Relaxed structures: Fm-3m SrO(100) on Pna21 MgSiN2(010)

2 cells of SrO(100) on 1 of MgSiN2(010), with [010] along [001]; the film is strained by +2.2% and −3.4% in the plane and +0.6% along its normal. The learned potential PET-MAD placed the film on the substrate, for up to three pairs of terminations. DFT then relaxed up to 6 Å on each side of the interface, with the rest of the substrate held and the rest of the film rigid, and the same atoms of each slab alone.

The interface (12 Mg, 24 N, 14 O, 12 Si and 14 Sr atoms), relaxed in r2SCAN+rVV10:
76
Lattice="4.9739 0 0 0 5.2609 0 0 0 50.4" pbc="T T F"
N 2.893 2.103 7.404
Mg 4.916 2.171 7.561
N 0.722 0.272 7.8
Si 2.347 0.647 7.897
N 3.202 4.99 9.028
Mg 2.475 3.116 9.138
Si 4.932 4.886 9.2
N 0.377 3.203 9.381
N 0.383 0.575 10.62
Si 4.906 2.266 10.798
Mg 2.491 0.452 10.862
N 3.179 2.385 10.991
N 0.697 2.888 12.225
Si 2.422 3 12.42
Mg 4.971 4.82 12.403
N 2.87 4.688 12.613
N 2.87 2.057 13.833
Si 2.422 0.37 14.025
Mg 4.971 2.189 14.042
N 0.694 0.257 14.218
N 3.18 5.004 15.45
Mg 2.485 3.072 15.626
Si 4.909 4.891 15.643
N 0.383 3.204 15.835
N 0.383 0.573 17.055
Si 4.909 2.261 17.248
Mg 2.485 0.441 17.265
N 3.18 2.373 17.44
N 0.694 2.888 18.673
Mg 4.971 4.82 18.848
Si 2.422 3 18.865
N 2.87 4.688 19.058
N 2.87 2.057 20.278
Si 2.424 0.368 20.467
Mg 0.001 2.191 20.491
N 0.696 0.257 20.658
N 3.187 4.998 21.881
Mg 2.5 3.064 22.105
Si 4.913 4.899 22.085
N 0.372 3.209 22.287
N 0.407 0.594 23.478
Mg 2.478 0.448 23.677
Si 4.921 2.264 23.704
N 3.203 2.309 23.964
N 0.716 2.907 25.107
Si 2.421 3.114 25.276
N 2.915 4.712 25.328
Mg 4.973 4.891 25.281
O 2.642 2.571 26.988
Sr 0.106 2.59 27.412
Sr 2.62 0.128 27.496
O 0.16 5.247 27.524
Sr 0.156 5.23 30.047
O 0.159 2.595 30.072
Sr 2.64 2.627 30.139
O 2.647 5.206 30.149
Sr 0.157 2.607 32.662
O 2.644 2.607 32.662
O 0.157 5.237 32.662
Sr 2.644 5.237 32.662
O 0.157 2.607 35.253
Sr 2.644 2.607 35.253
Sr 0.157 5.237 35.253
O 2.644 5.237 35.253
Sr 0.157 2.607 37.843
O 2.644 2.607 37.843
O 0.157 5.237 37.843
Sr 2.644 5.237 37.843
O 0.156 2.604 40.432
Sr 2.643 2.609 40.434
Sr 0.156 5.24 40.434
O 2.643 5.234 40.432
O 2.642 2.597 42.923
O 0.155 5.228 42.923
Sr 0.156 2.605 42.998
Sr 2.643 5.236 42.998

The strained slab of Fm-3m SrO(100) alone (14 O and 14 Sr atoms), relaxed in r2SCAN+rVV10:
28
Lattice="4.9739 0 0 0 5.2609 0 0 0 28.8" pbc="T T F"
Sr 0.18 2.61 6.672
O 2.667 2.606 6.734
O 0.18 5.237 6.734
Sr 2.667 5.24 6.672
O 0.18 2.61 9.203
Sr 2.667 2.61 9.23
Sr 0.18 5.241 9.23
O 2.667 5.24 9.203
Sr 0.18 2.611 11.809
O 2.667 2.611 11.809
O 0.18 5.242 11.809
Sr 2.667 5.242 11.809
O 0.18 2.611 14.4
Sr 2.667 2.611 14.4
Sr 0.18 5.242 14.4
O 2.667 5.242 14.4
Sr 0.18 2.611 16.991
O 2.667 2.611 16.991
O 0.18 5.242 16.991
Sr 2.667 5.242 16.991
O 0.179 2.608 19.579
Sr 2.667 2.613 19.581
Sr 0.18 5.244 19.581
O 2.666 5.238 19.579
Sr 0.179 2.609 22.145
O 2.666 2.601 22.07
O 0.179 5.232 22.07
Sr 2.666 5.24 22.145

The interface (12 Mg, 24 N, 14 O, 12 Si and 14 Sr atoms), relaxed in r2SCAN+rVV10:
76
Lattice="4.9739 0 0 0 5.2609 0 0 0 50.4" pbc="T T F"
N 0.668 2.891 7.404
Mg 4.923 4.757 7.56
N 2.91 4.677 7.826
Si 2.206 3.144 7.884
N 2.884 2.048 9.008
Si 2.416 0.367 9.193
Mg 4.939 2.175 9.176
N 0.69 0.256 9.379
N 3.176 5.019 10.632
Mg 2.484 3.079 10.831
Si 4.907 4.893 10.812
N 0.373 3.203 11.005
N 0.381 0.576 12.225
Mg 2.485 0.441 12.439
Si 4.909 2.261 12.422
N 3.18 2.373 12.615
N 0.694 2.888 13.847
Si 2.422 3 14.04
Mg 4.971 4.82 14.023
N 2.87 4.688 14.232
N 2.87 2.057 15.452
Si 2.422 0.37 15.645
Mg 4.971 2.189 15.662
N 0.694 0.257 15.837
N 3.18 5.004 17.07
Mg 2.485 3.072 17.245
Si 4.909 4.891 17.262
N 0.383 3.204 17.455
N 0.383 0.573 18.675
Mg 2.485 0.441 18.884
Si 4.909 2.261 18.868
N 3.18 2.373 19.06
N 0.694 2.888 20.293
Si 2.424 3.001 20.48
Mg 4.973 4.822 20.47
N 2.871 4.688 20.67
N 2.875 2.057 21.886
Si 2.433 0.37 22.085
Mg 0.002 2.2 22.14
N 0.704 0.254 22.285
N 3.197 4.984 23.494
Mg 2.461 3.075 23.661
Si 4.917 4.907 23.722
N 0.427 3.251 23.998
N 0.399 0.606 25.104
Mg 2.467 0.426 25.288
Si 4.794 2.242 25.291
N 3.126 2.309 25.335
O 0.227 2.622 26.996
Sr 0.097 5.148 27.394
Sr 2.59 2.675 27.521
O 2.587 5.245 27.536
Sr 0.148 2.589 30.149
O 0.139 5.228 30.087
Sr 2.625 5.245 30.056
O 2.649 2.598 30.152
O 0.146 2.599 32.671
Sr 2.633 2.599 32.671
Sr 0.146 5.229 32.671
O 2.633 5.229 32.671
Sr 0.146 2.599 35.262
O 2.633 2.599 35.262
O 0.146 5.229 35.262
Sr 2.633 5.229 35.262
O 0.146 2.599 37.852
Sr 2.633 2.599 37.852
Sr 0.146 5.229 37.852
O 2.633 5.229 37.852
Sr 0.145 2.601 40.443
O 2.632 2.596 40.441
O 0.145 5.226 40.441
Sr 2.632 5.231 40.443
O 0.145 2.589 42.931
O 2.632 5.22 42.931
Sr 2.632 2.597 43.007
Sr 0.145 5.228 43.007
